Relaxed structures from a DFT study of these cases:
- tetrakis(dimethylamido)titanium adsorbed on methylated amorphous SiO2 (a model of SiOCH), with 2.8 Si-CH3 and 1.4 OH per nm²
- the reaction O-H* + Ti(NMe2)4 → O-Ti(NMe2)3* + HNMe2 (Ti(NMe2)4 = tetrakis(dimethylamido)titanium) on methylated amorphous SiO2 (a model of SiOCH), with 2.8 Si-CH3 and 1.4 OH per nm²

They can include metastable forms and reference structures, such as a clean host or a free molecule. Learned potentials proposed many of the starting structures, and made any amorphous part.

A slab (C12H44N4O56Si29Ti), relaxed in r2SCAN+rVV10 with the first 34 atoms held:
146
Lattice="12.0481 0 0 -0.1842 12.0409 0 0 0 32.5" pbc="T T F"
H 6.495 8.504 6
H 1.397 2.37 6.221
H 5.891 4.253 6.189
H 11.44 11.547 6.236
O 0.269 11.59 6.618
O 0.771 2.226 6.933
O 8.161 3.645 7.092
H 10.634 4.226 7.212
Si 6.606 3.958 7.436
Si 6.571 8.685 7.449
Si 0.771 0.764 7.654
O 7.192 10.182 7.744
H 2.94 4.14 7.884
Si 9.444 3.98 8.027
O 5.941 2.668 8.148
O 7.549 7.546 8.092
O 5.076 8.57 8.086
O 2.237 0.405 8.21
O 6.488 5.182 8.481
O 9.145 0.083 8.704
O 11.695 0.874 8.784
O 9.067 5.368 8.81
O 3.884 10.753 8.875
O 9.703 2.679 8.951
Si 7.654 6.183 8.968
Si 7.948 10.878 9
Si 3.326 0.06 9.346
Si 10.2 1.178 9.301
Si 4.285 9.267 9.312
O 8.806 9.659 9.647
O 2.968 8.441 9.835
O 6.863 11.426 10.101
O 5.329 9.28 10.562
O 2.308 11.819 10.685
Si 3.017 4.298 9.329
O 3.014 5.894 9.464
O 4.472 1.164 9.662
Si 5.367 2.515 9.671
O 4.386 3.747 9.989
O 1.805 3.598 10.149
O 7.305 6.462 10.516
Si 2.848 7.022 10.576
O 6.531 2.626 10.816
O 10.324 1.089 10.902
Si 9.199 9.483 11.215
O 1.404 6.788 11.282
O 11.724 3.267 11.524
O 10.674 10.032 11.49
O 4.132 7.031 11.582
Si 1.295 3.314 11.662
O 9.017 7.968 11.719
Si 7.092 11.47 11.715
Si 10.463 2.342 11.919
O 9.035 3.163 11.86
Si 4.968 8.398 11.916
Si 7.579 2.412 12.039
Si 7.674 7.09 11.951
Si 2.001 0.294 12.131
O 7.938 0.847 12.058
O 8.166 10.346 12.098
O 1.962 1.928 12.212
O 0.313 11.831 12.332
O 6.406 7.96 12.517
O 1.682 4.572 12.642
Si 1.155 6.119 12.745
O 5.861 11.278 12.746
Si 11.424 10.616 12.797
O 3.978 9.247 12.868
O 8.002 5.963 13.036
O 0.261 9.361 13.304
O 2.735 11.613 13.258
O 10.757 1.841 13.407
O 11.695 6.124 13.351
O 7.08 2.749 13.547
O 1.928 7.172 13.73
H 9.228 3.882 13.761
O 10.399 11.257 13.89
Si 3.353 10.278 13.953
Si 1.132 8.475 14.343
Si 5.964 11.247 14.41
Si 10.354 0.73 14.515
O 9.17 4.284 14.638
Si 8.501 5.774 14.575
H 7.079 9.114 14.648
O 8.786 1 14.833
H 8.276 10.4 14.751
Si 7.396 1.853 14.914
Si 11.299 6.472 14.93
O 2.266 9.492 14.882
O 4.528 10.713 14.949
O 6.233 0.721 14.951
O 9.711 6.812 14.956
C 7.266 10.115 15.038
H 6.232 5.465 15.436
O 0.071 7.835 15.386
H 11.467 4.144 15.738
C 7.1 6.055 15.731
H 6.815 7.108 15.702
O 11.295 0.98 15.778
H 2.156 0.298 15.856
H 0.872 5.093 16.105
C 11.829 5.12 16.059
H 7.203 10.075 16.129
H 1.75 2.705 16.354
H 10.773 10.021 16.395
C 7.264 2.76 16.506
H 11.292 0.383 16.607
H 6.358 3.364 16.556
H 8.127 3.39 16.703
H 7.358 5.808 16.761
C 2.528 0.212 16.887
H 3.612 0.387 16.866
H 11.464 5.308 17.072
H 0.352 10.104 17.072
H 2.193 11.221 17.215
H 7.197 2.001 17.29
C 11.34 10.176 17.323
H 8.998 11.434 17.338
C 2.108 2.519 17.376
H 3.183 2.745 17.398
N 1.864 1.151 17.768
N 11.029 11.464 17.927
H 11.187 2.496 17.956
H 11.097 9.34 17.994
H 1.602 3.211 18.05
C 9.612 11.543 18.245
H 9.553 0.463 18.7
Ti 0.556 0.43 18.932
H 9.304 10.747 18.939
C 11.043 2.753 19.013
H 9.959 2.786 19.198
H 11.436 3.769 19.161
H 3.234 11.592 19.682
N 11.704 1.796 19.877
H 2.818 9.912 20.083
N 1.222 11.295 20.154
C 2.617 10.966 20.326
H 0.462 9.411 20.756
H 11.345 10.745 20.792
C 0.345 10.483 20.972
C 11.519 2.068 21.28
H 2.938 11.125 21.365
H 10.454 2.055 21.556
H 11.912 3.058 21.552
H -0.009 1.321 21.88
H 0.543 10.629 22.044

A slab (C12H44N4O56Si29Ti), relaxed in r2SCAN+rVV10 with the first 34 atoms held:
146
Lattice="12.0481 0 0 -0.1842 12.0409 0 0 0 32.5" pbc="T T F"
H 6.495 8.504 6
H 1.397 2.37 6.221
H 5.891 4.253 6.189
H 11.44 11.547 6.236
O 0.269 11.59 6.618
O 0.771 2.226 6.933
O 8.161 3.645 7.092
H 10.634 4.226 7.212
Si 6.606 3.958 7.436
Si 6.571 8.685 7.449
Si 0.771 0.764 7.654
O 7.192 10.182 7.744
H 2.94 4.14 7.884
Si 9.444 3.98 8.027
O 5.941 2.668 8.148
O 7.549 7.546 8.092
O 5.076 8.57 8.086
O 2.237 0.405 8.21
O 6.488 5.182 8.481
O 9.145 0.083 8.704
O 11.695 0.874 8.784
O 9.067 5.368 8.81
O 3.884 10.753 8.875
O 9.703 2.679 8.951
Si 7.654 6.183 8.968
Si 7.948 10.878 9
Si 3.326 0.06 9.346
Si 10.2 1.178 9.301
Si 4.285 9.267 9.312
O 8.806 9.659 9.647
O 2.968 8.441 9.835
O 6.863 11.426 10.101
O 5.329 9.28 10.562
O 2.308 11.819 10.685
Si 3.013 4.291 9.328
O 3.002 5.885 9.47
O 4.472 1.164 9.663
Si 5.367 2.515 9.67
O 4.382 3.745 9.992
O 1.799 3.569 10.13
O 7.309 6.458 10.52
Si 2.844 7.022 10.574
O 6.536 2.627 10.809
O 10.319 1.083 10.904
Si 9.197 9.478 11.215
O 1.394 6.804 11.269
O 11.723 3.252 11.534
O 10.674 10.024 11.493
Si 1.294 3.307 11.648
O 4.129 7.029 11.579
O 9.011 7.965 11.723
Si 7.09 11.468 11.714
Si 10.462 2.329 11.929
O 9.037 3.154 11.873
Si 4.963 8.398 11.915
Si 7.573 2.415 12.042
Si 7.666 7.088 11.959
Si 2.003 0.29 12.131
O 7.927 0.848 12.069
O 8.174 10.353 12.098
O 1.961 1.926 12.218
O 0.315 11.824 12.339
O 6.401 7.967 12.517
O 1.689 4.581 12.597
Si 1.158 6.126 12.73
O 5.858 11.264 12.738
Si 11.426 10.604 12.798
O 3.968 9.247 12.862
O 7.976 5.971 13.06
O 0.257 9.354 13.316
O 2.733 11.614 13.263
O 10.761 1.814 13.417
O 11.71 6.112 13.35
O 7.061 2.769 13.538
H 9.209 3.903 13.74
O 1.939 7.179 13.709
O 10.41 11.252 13.902
Si 3.353 10.274 13.955
Si 1.139 8.466 14.35
Si 5.964 11.253 14.403
Si 10.302 0.711 14.513
O 9.161 4.281 14.627
H 4.526 5.078 14.6
Si 8.511 5.783 14.591
H 2.882 4.451 14.664
H 7.064 9.127 14.719
H 8.278 10.398 14.733
O 8.76 1.031 14.84
O 6.209 0.739 14.913
Si 7.36 1.884 14.917
Si 11.316 6.453 14.934
O 9.735 6.816 14.927
O 2.264 9.495 14.884
O 4.531 10.712 14.944
H 4.242 3.38 15.022
C 7.272 10.144 15.055
C 3.862 4.397 15.154
H 3.344 1.071 15.443
O 0.094 7.812 15.395
H 11.456 4.113 15.677
H 6.336 5.428 15.717
H 6.851 7.119 15.748
C 7.195 6.086 15.831
O 11.12 0.909 15.895
H 12.019 0.582 15.962
H 2.116 2.207 16.032
C 11.797 5.077 16.055
H 7.237 10.159 16.147
H 0.832 5.039 16.203
C 2.759 1.366 16.324
H 2.557 6.465 16.328
H 4.296 6.778 16.296
C 7.203 2.78 16.506
H 2.103 0.514 16.583
H 6.273 3.35 16.563
N 3.793 4.744 16.558
H 8.044 3.435 16.711
H 7.594 5.955 16.839
C 3.518 6.153 16.76
H 11.348 5.225 17.041
H 5.062 0.224 17.184
H 7.156 2.018 17.288
N 3.605 1.725 17.44
H 3.5 6.395 17.826
C 4.385 0.622 17.949
Ti 3.46 3.525 18.014
H 0.898 1.882 18.308
H 3.553 11.835 18.275
H 11.767 3.197 18.391
H 5.937 5.27 18.354
H 4.979 0.95 18.803
C 0.634 2.792 18.848
N 1.721 3.742 18.821
H 0.558 5.489 19.136
C 5.876 4.791 19.332
N 4.75 3.89 19.375
H 6.825 4.263 19.512
C 1.404 4.935 19.573
H 2.26 5.613 19.611
H 0.378 2.504 19.88
H 5.794 5.577 20.099
H 1.13 4.693 20.612
H 3.694 2.638 20.686
C 4.571 3.29 20.68
H 5.443 2.684 20.967
H 4.43 4.051 21.462

A slab (C12H44N4O56Si29Ti), relaxed in r2SCAN+rVV10 with the first 34 atoms held:
146
Lattice="12.0481 0 0 -0.1842 12.0409 0 0 0 32.5" pbc="T T F"
H 6.495 8.504 6
H 1.397 2.37 6.221
H 5.891 4.253 6.189
H 11.44 11.547 6.236
O 0.269 11.59 6.618
O 0.771 2.226 6.933
O 8.161 3.645 7.092
H 10.634 4.226 7.212
Si 6.606 3.958 7.436
Si 6.571 8.685 7.449
Si 0.771 0.764 7.654
O 7.192 10.182 7.744
H 2.94 4.14 7.884
Si 9.444 3.98 8.027
O 5.941 2.668 8.148
O 7.549 7.546 8.092
O 5.076 8.57 8.086
O 2.237 0.405 8.21
O 6.488 5.182 8.481
O 9.145 0.083 8.704
O 11.695 0.874 8.784
O 9.067 5.368 8.81
O 3.884 10.753 8.875
O 9.703 2.679 8.951
Si 7.654 6.183 8.968
Si 7.948 10.878 9
Si 3.326 0.06 9.346
Si 10.2 1.178 9.301
Si 4.285 9.267 9.312
O 8.806 9.659 9.647
O 2.968 8.441 9.835
O 6.863 11.426 10.101
O 5.329 9.28 10.562
O 2.308 11.819 10.685
Si 3.013 4.298 9.329
O 3.008 5.893 9.462
O 4.471 1.165 9.662
Si 5.364 2.516 9.669
O 4.382 3.748 9.988
O 1.803 3.595 10.148
O 7.31 6.463 10.517
Si 2.848 7.021 10.575
O 6.529 2.63 10.81
O 10.323 1.09 10.902
Si 9.199 9.489 11.218
O 1.405 6.788 11.283
O 11.726 3.262 11.529
O 10.668 10.049 11.511
O 4.136 7.026 11.576
Si 1.296 3.311 11.663
O 9.022 7.973 11.719
Si 7.089 11.473 11.714
Si 10.457 2.344 11.918
O 9.031 3.168 11.851
Si 4.973 8.393 11.913
Si 7.575 2.418 12.033
Si 7.681 7.092 11.951
Si 2.005 0.292 12.133
O 7.931 0.853 12.056
O 8.163 10.35 12.1
O 1.969 1.927 12.213
O 0.317 11.835 12.347
O 6.411 7.959 12.516
O 1.687 4.571 12.64
Si 1.156 6.117 12.745
O 5.859 11.278 12.745
Si 11.42 10.627 12.819
O 3.982 9.235 12.869
O 8.013 5.966 13.036
O 2.744 11.602 13.249
O 0.25 9.365 13.324
O 10.735 1.848 13.409
O 11.698 6.117 13.356
O 7.068 2.76 13.536
O 1.929 7.174 13.727
H 9.229 3.878 13.77
O 10.413 11.276 13.927
Si 3.36 10.269 13.951
Si 1.131 8.471 14.349
Si 5.963 11.256 14.409
Si 10.334 0.753 14.535
O 9.157 4.278 14.646
Si 8.502 5.774 14.578
H 7.078 9.132 14.701
H 8.281 10.416 14.732
O 8.757 1.003 14.824
O 6.204 0.737 14.938
Si 7.373 1.865 14.906
Si 11.306 6.457 14.938
O 2.269 9.488 14.882
O 4.533 10.704 14.948
O 9.718 6.802 14.964
C 7.278 10.146 15.051
H 1.825 1.672 15.244
H 6.22 5.5 15.42
O 0.079 7.82 15.395
H 3.408 0.962 15.656
H 11.471 4.124 15.742
C 7.099 6.07 15.726
H 6.835 7.129 15.706
O 11.233 1.069 15.806
H 1.923 0.018 15.852
C 2.353 1.019 15.953
H 0.884 5.073 16.082
C 11.84 5.099 16.058
H 7.239 10.147 16.144
H 10.947 10.177 16.414
C 7.232 2.777 16.493
H 6.351 3.418 16.514
H 11.462 0.474 16.599
H 8.114 3.372 16.714
H 2.396 3.538 16.821
H 7.345 5.808 16.755
H 0.62 10.151 16.832
H 11.497 5.287 17.078
C 11.665 10.281 17.241
N 2.222 1.496 17.314
H 7.109 2.025 17.277
H 3.908 2.751 17.293
C 2.829 2.791 17.501
H 4.022 11.551 17.801
H 9.431 11.629 17.771
H 11.478 9.45 17.934
H 3.673 9.818 17.892
N 11.542 11.577 17.897
H 2.694 3.137 18.527
C 3.686 10.756 18.466
C 10.234 11.713 18.52
Ti 1.337 0.403 18.582
H 11.923 2.595 18.741
H 10.317 0.644 19.004
N 2.38 11.066 18.997
H 4.425 10.639 19.272
H 10.059 10.933 19.274
H 1.811 9.062 19.37
C 0.114 2.57 19.813
C 1.864 10.037 19.875
N 0.95 1.429 20.126
H 0.615 3.52 20.053
H 0.853 10.29 20.216
H 11.21 2.545 20.364
H 2.493 9.916 20.769
C 1.328 1.354 21.513
H 1.959 0.482 21.685
H 1.89 2.247 21.826
H 0.448 1.279 22.169

A slab (C12H44N4O56Si29Ti), relaxed in r2SCAN+rVV10 with the first 34 atoms held:
146
Lattice="12.0481 0 0 -0.1842 12.0409 0 0 0 32.5" pbc="T T F"
H 6.495 8.504 6
H 1.397 2.37 6.221
H 5.891 4.253 6.189
H 11.44 11.547 6.236
O 0.269 11.59 6.618
O 0.771 2.226 6.933
O 8.161 3.645 7.092
H 10.634 4.226 7.212
Si 6.606 3.958 7.436
Si 6.571 8.685 7.449
Si 0.771 0.764 7.654
O 7.192 10.182 7.744
H 2.94 4.14 7.884
Si 9.444 3.98 8.027
O 5.941 2.668 8.148
O 7.549 7.546 8.092
O 5.076 8.57 8.086
O 2.237 0.405 8.21
O 6.488 5.182 8.481
O 9.145 0.083 8.704
O 11.695 0.874 8.784
O 9.067 5.368 8.81
O 3.884 10.753 8.875
O 9.703 2.679 8.951
Si 7.654 6.183 8.968
Si 7.948 10.878 9
Si 3.326 0.06 9.346
Si 10.2 1.178 9.301
Si 4.285 9.267 9.312
O 8.806 9.659 9.647
O 2.968 8.441 9.835
O 6.863 11.426 10.101
O 5.329 9.28 10.562
O 2.308 11.819 10.685
Si 3.012 4.296 9.33
O 3 5.889 9.476
O 4.473 1.164 9.663
Si 5.366 2.515 9.67
O 4.381 3.745 9.99
O 1.798 3.584 10.139
O 7.304 6.467 10.514
Si 2.846 7.026 10.583
O 6.536 2.629 10.808
O 10.319 1.081 10.904
Si 9.201 9.481 11.213
O 1.402 6.81 11.293
O 11.723 3.253 11.536
O 10.679 10.031 11.48
O 4.134 7.032 11.584
Si 1.294 3.313 11.656
O 9.017 7.969 11.72
Si 7.09 11.464 11.715
Si 10.465 2.325 11.93
O 9.039 3.148 11.877
Si 4.967 8.401 11.919
Si 7.572 2.412 12.041
Si 7.674 7.09 11.952
Si 2.007 0.296 12.132
O 7.921 0.846 12.07
O 8.18 10.355 12.098
O 1.966 1.93 12.213
O 0.316 11.835 12.333
O 6.408 7.964 12.518
O 1.68 4.581 12.619
Si 1.15 6.126 12.749
O 5.86 11.249 12.74
Si 11.436 10.606 12.783
O 3.97 9.246 12.87
O 8.004 5.954 13.025
O 11.69 6.13 13.349
O 0.28 9.358 13.282
O 2.732 11.618 13.266
O 10.771 1.807 13.416
O 7.06 2.765 13.538
H 9.222 3.878 13.733
O 1.927 7.166 13.747
O 10.42 11.241 13.898
Si 3.35 10.277 13.96
Si 1.128 8.475 14.348
Si 5.966 11.235 14.406
Si 10.314 0.701 14.509
O 9.173 4.265 14.617
Si 8.498 5.755 14.568
H 2.518 3.184 14.709
H 7.069 9.104 14.712
H 8.277 10.38 14.734
O 8.775 1.031 14.836
H 4.283 3.193 14.754
O 6.23 0.72 14.912
Si 7.369 1.873 14.911
Si 11.292 6.47 14.934
O 2.256 9.5 14.886
O 9.699 6.798 14.952
O 4.528 10.711 14.95
C 7.271 10.12 15.053
H 3.373 4.651 15.206
C 3.383 3.56 15.273
H 6.251 5.349 15.401
O 0.043 7.854 15.373
H 6.723 7.035 15.624
H 11.508 4.14 15.671
C 7.073 6.003 15.696
O 11.136 0.89 15.89
H 11.995 0.475 15.984
C 11.828 5.112 16.046
H 7.234 10.129 16.146
H 2.472 1.253 16.191
H 0.87 5.116 16.156
H 3.481 7.081 16.295
H 4.232 1.222 16.366
C 7.196 2.755 16.505
N 3.334 3.126 16.649
H 6.223 3.245 16.6
H 7.989 3.471 16.695
H 7.315 5.805 16.741
C 3.317 1.682 16.759
H 11.41 5.242 17.047
H 4.628 5.93 16.998
C 3.829 6.64 17.242
H 7.24 1.983 17.277
H 0.683 2.664 17.531
H 1.245 7.391 17.595
H 3.195 1.371 17.802
H 4.283 7.446 17.838
N 2.766 5.971 17.96
Ti 3.136 4.135 18.27
C 1.736 6.866 18.426
C 0.569 2.68 18.616
H 11.64 3.133 18.839
H 0.529 1.639 18.975
H 5.115 2.056 18.999
H 0.977 6.305 18.973
H 2.148 7.635 19.098
N 1.649 3.417 19.236
N 4.671 4.063 19.434
H 6.51 3.022 19.495
C 5.435 2.859 19.667
H 6.183 5.381 20.102
H 4.538 6.051 20.084
C 5.12 5.148 20.276
H 5.323 2.502 20.703
C 1.522 3.458 20.676
H 0.587 3.952 20.98
H 1.508 2.447 21.112
H 2.355 4.006 21.119
H 5.02 4.901 21.345

A slab (C12H44N4O56Si29Ti), relaxed in r2SCAN+rVV10 with the first 34 atoms held:
146
Lattice="12.0481 0 0 -0.1842 12.0409 0 0 0 32.5" pbc="T T F"
H 6.495 8.504 6
H 1.397 2.37 6.221
H 5.891 4.253 6.189
H 11.44 11.547 6.236
O 0.269 11.59 6.618
O 0.771 2.226 6.933
O 8.161 3.645 7.092
H 10.634 4.226 7.212
Si 6.606 3.958 7.436
Si 6.571 8.685 7.449
Si 0.771 0.764 7.654
O 7.192 10.182 7.744
H 2.94 4.14 7.884
Si 9.444 3.98 8.027
O 5.941 2.668 8.148
O 7.549 7.546 8.092
O 5.076 8.57 8.086
O 2.237 0.405 8.21
O 6.488 5.182 8.481
O 9.145 0.083 8.704
O 11.695 0.874 8.784
O 9.067 5.368 8.81
O 3.884 10.753 8.875
O 9.703 2.679 8.951
Si 7.654 6.183 8.968
Si 7.948 10.878 9
Si 3.326 0.06 9.346
Si 10.2 1.178 9.301
Si 4.285 9.267 9.312
O 8.806 9.659 9.647
O 2.968 8.441 9.835
O 6.863 11.426 10.101
O 5.329 9.28 10.562
O 2.308 11.819 10.685
Si 3.017 4.298 9.329
O 3.014 5.893 9.464
O 4.472 1.164 9.662
Si 5.367 2.515 9.671
O 4.385 3.747 9.989
O 1.805 3.597 10.149
O 7.305 6.463 10.516
Si 2.848 7.022 10.576
O 6.531 2.626 10.816
O 10.324 1.089 10.902
Si 9.199 9.483 11.215
O 1.404 6.789 11.281
O 11.725 3.265 11.526
O 10.674 10.033 11.49
O 4.132 7.03 11.582
Si 1.295 3.314 11.662
O 9.018 7.967 11.719
Si 7.092 11.47 11.715
Si 10.463 2.341 11.92
O 9.035 3.162 11.861
Si 4.968 8.398 11.916
Si 7.579 2.412 12.039
Si 7.674 7.09 11.95
Si 2.002 0.294 12.131
O 7.938 0.847 12.059
O 8.166 10.346 12.098
O 1.964 1.929 12.213
O 0.313 11.833 12.332
O 6.407 7.961 12.517
O 1.683 4.573 12.641
Si 1.154 6.119 12.744
O 5.862 11.278 12.747
Si 11.425 10.616 12.796
O 3.979 9.246 12.868
O 8.001 5.962 13.034
O 11.693 6.126 13.348
O 0.263 9.362 13.301
O 2.734 11.612 13.258
O 10.755 1.84 13.409
O 7.08 2.749 13.547
O 1.928 7.172 13.729
H 9.229 3.882 13.76
O 10.4 11.256 13.892
Si 3.353 10.277 13.954
Si 1.132 8.475 14.342
Si 5.964 11.247 14.411
Si 10.353 0.729 14.516
O 9.171 4.284 14.637
Si 8.5 5.774 14.574
H 7.081 9.115 14.65
O 8.785 0.998 14.834
H 8.276 10.402 14.756
Si 7.395 1.852 14.914
Si 11.297 6.473 14.927
O 2.266 9.491 14.881
O 4.528 10.713 14.949
O 6.231 0.722 14.952
O 9.708 6.814 14.953
C 7.267 10.116 15.042
H 6.232 5.459 15.436
O 0.069 7.837 15.382
H 11.465 4.147 15.74
C 7.099 6.054 15.728
H 6.81 7.106 15.695
O 11.292 0.98 15.781
H 2.213 0.257 15.868
H 0.872 5.098 16.097
C 11.829 5.124 16.057
H 7.201 10.076 16.132
H 1.708 2.666 16.257
H 10.812 10.015 16.399
C 7.264 2.76 16.506
H 11.297 0.383 16.61
H 6.354 3.357 16.559
H 8.124 3.395 16.699
H 7.358 5.812 16.759
C 2.587 0.231 16.901
H 3.663 0.447 16.872
H 0.421 10.181 16.981
H 11.47 5.316 17.071
H 7.205 2 17.29
C 2.076 2.54 17.285
H 3.142 2.808 17.294
C 11.424 10.193 17.295
H 2.292 11.25 17.277
H 9.038 11.367 17.39
N 1.885 1.183 17.739
H 11.17 2.495 17.914
H 1.545 3.242 17.929
N 11.082 11.461 17.925
H 11.264 9.34 17.969
C 9.672 11.481 18.283
H 9.592 0.382 18.765
Ti 0.592 0.462 18.92
C 11.015 2.752 18.968
H 9.412 10.66 18.967
H 11.374 3.781 19.114
H 9.929 2.75 19.151
H 3.281 11.687 19.699
N 11.701 1.821 19.842
H 2.891 10.004 20.116
N 1.272 11.361 20.166
C 2.671 11.057 20.347
H 0.538 9.477 20.797
H 11.401 10.793 20.806
C 0.405 10.55 20.994
C 11.492 2.09 21.241
H 2.984 11.233 21.386
H 10.425 2.041 21.505
H 11.846 3.095 21.513
H -0.016 1.365 21.851
H 0.597 10.717 22.064

A slab (C12H44N4O56Si29Ti), relaxed in r2SCAN+rVV10 with the first 34 atoms held:
146
Lattice="12.0481 0 0 -0.1842 12.0409 0 0 0 32.5" pbc="T T F"
H 6.495 8.504 6
H 1.397 2.37 6.221
H 5.891 4.253 6.189
H 11.44 11.547 6.236
O 0.269 11.59 6.618
O 0.771 2.226 6.933
O 8.161 3.645 7.092
H 10.634 4.226 7.212
Si 6.606 3.958 7.436
Si 6.571 8.685 7.449
Si 0.771 0.764 7.654
O 7.192 10.182 7.744
H 2.94 4.14 7.884
Si 9.444 3.98 8.027
O 5.941 2.668 8.148
O 7.549 7.546 8.092
O 5.076 8.57 8.086
O 2.237 0.405 8.21
O 6.488 5.182 8.481
O 9.145 0.083 8.704
O 11.695 0.874 8.784
O 9.067 5.368 8.81
O 3.884 10.753 8.875
O 9.703 2.679 8.951
Si 7.654 6.183 8.968
Si 7.948 10.878 9
Si 3.326 0.06 9.346
Si 10.2 1.178 9.301
Si 4.285 9.267 9.312
O 8.806 9.659 9.647
O 2.968 8.441 9.835
O 6.863 11.426 10.101
O 5.329 9.28 10.562
O 2.308 11.819 10.685
Si 3.011 4.296 9.33
O 2.999 5.889 9.479
O 4.473 1.164 9.663
Si 5.365 2.516 9.67
O 4.38 3.745 9.99
O 1.795 3.584 10.136
O 7.303 6.467 10.514
Si 2.844 7.027 10.585
O 6.536 2.63 10.808
O 10.319 1.081 10.904
Si 9.201 9.482 11.213
O 1.399 6.814 11.293
O 11.722 3.254 11.537
O 10.679 10.031 11.48
O 4.13 7.033 11.588
Si 1.293 3.314 11.654
O 9.016 7.97 11.721
Si 7.09 11.465 11.714
Si 10.465 2.325 11.931
O 9.039 3.148 11.878
Si 4.966 8.402 11.92
Si 7.572 2.414 12.04
Si 7.672 7.091 11.952
Si 2.007 0.298 12.131
O 7.92 0.847 12.069
O 8.181 10.357 12.098
O 1.966 1.932 12.21
O 0.316 11.837 12.331
O 6.406 7.964 12.519
O 1.68 4.584 12.615
Si 1.148 6.128 12.748
O 5.86 11.25 12.74
Si 11.437 10.607 12.781
O 3.969 9.249 12.869
O 8.002 5.955 13.025
O 0.282 9.359 13.279
O 2.732 11.621 13.267
O 10.772 1.807 13.417
O 11.69 6.132 13.35
O 7.058 2.767 13.538
H 9.225 3.881 13.732
O 1.926 7.167 13.747
O 10.422 11.24 13.897
Si 3.35 10.281 13.96
Si 1.128 8.477 14.346
Si 5.966 11.237 14.405
Si 10.313 0.7 14.508
O 9.176 4.269 14.616
Si 8.499 5.757 14.567
H 2.403 3.157 14.719
H 4.168 3.155 14.667
H 7.061 9.104 14.723
H 8.276 10.375 14.725
O 8.773 1.029 14.829
O 6.229 0.721 14.911
Si 7.369 1.874 14.909
Si 11.29 6.475 14.934
O 2.256 9.502 14.885
O 9.698 6.803 14.951
O 4.529 10.712 14.95
C 7.272 10.122 15.054
C 3.3 3.532 15.233
H 3.295 4.622 15.154
H 6.252 5.351 15.394
O 0.043 7.859 15.373
H 6.727 7.035 15.632
H 11.503 4.147 15.679
C 7.075 6.001 15.697
O 11.128 0.886 15.894
H 11.973 0.447 16.003
C 11.824 5.119 16.052
H 7.243 10.141 16.146
H 2.458 1.227 16.179
H 0.865 5.12 16.163
H 3.348 7.02 16.192
H 4.223 1.207 16.282
C 7.207 2.753 16.505
N 3.324 3.103 16.611
H 6.241 3.253 16.607
C 3.322 1.658 16.716
H 8.011 3.459 16.695
H 7.315 5.794 16.74
H 4.558 5.921 16.867
H 11.404 5.253 17.052
C 3.757 6.622 17.132
H 7.246 1.976 17.274
H 0.696 2.726 17.576
H 1.192 7.344 17.623
H 4.226 7.458 17.674
H 3.244 1.341 17.76
N 2.753 5.955 17.932
Ti 3.18 4.132 18.232
C 1.733 6.841 18.436
C 0.645 2.676 18.665
H 0.612 1.615 18.959
H 11.736 3.123 18.973
H 1.013 6.277 19.03
H 5.057 2.041 19.064
H 2.166 7.627 19.073
N 1.769 3.36 19.269
N 4.748 4.1 19.35
H 6.525 2.956 19.432
C 5.449 2.874 19.653
H 6.37 5.374 19.814
H 4.767 6.14 19.829
C 5.308 5.223 20.065
H 5.355 2.609 20.717
C 1.729 3.295 20.712
H 1.709 2.253 21.069
H 0.829 3.787 21.11
H 2.604 3.786 21.141
H 5.259 5.073 21.155
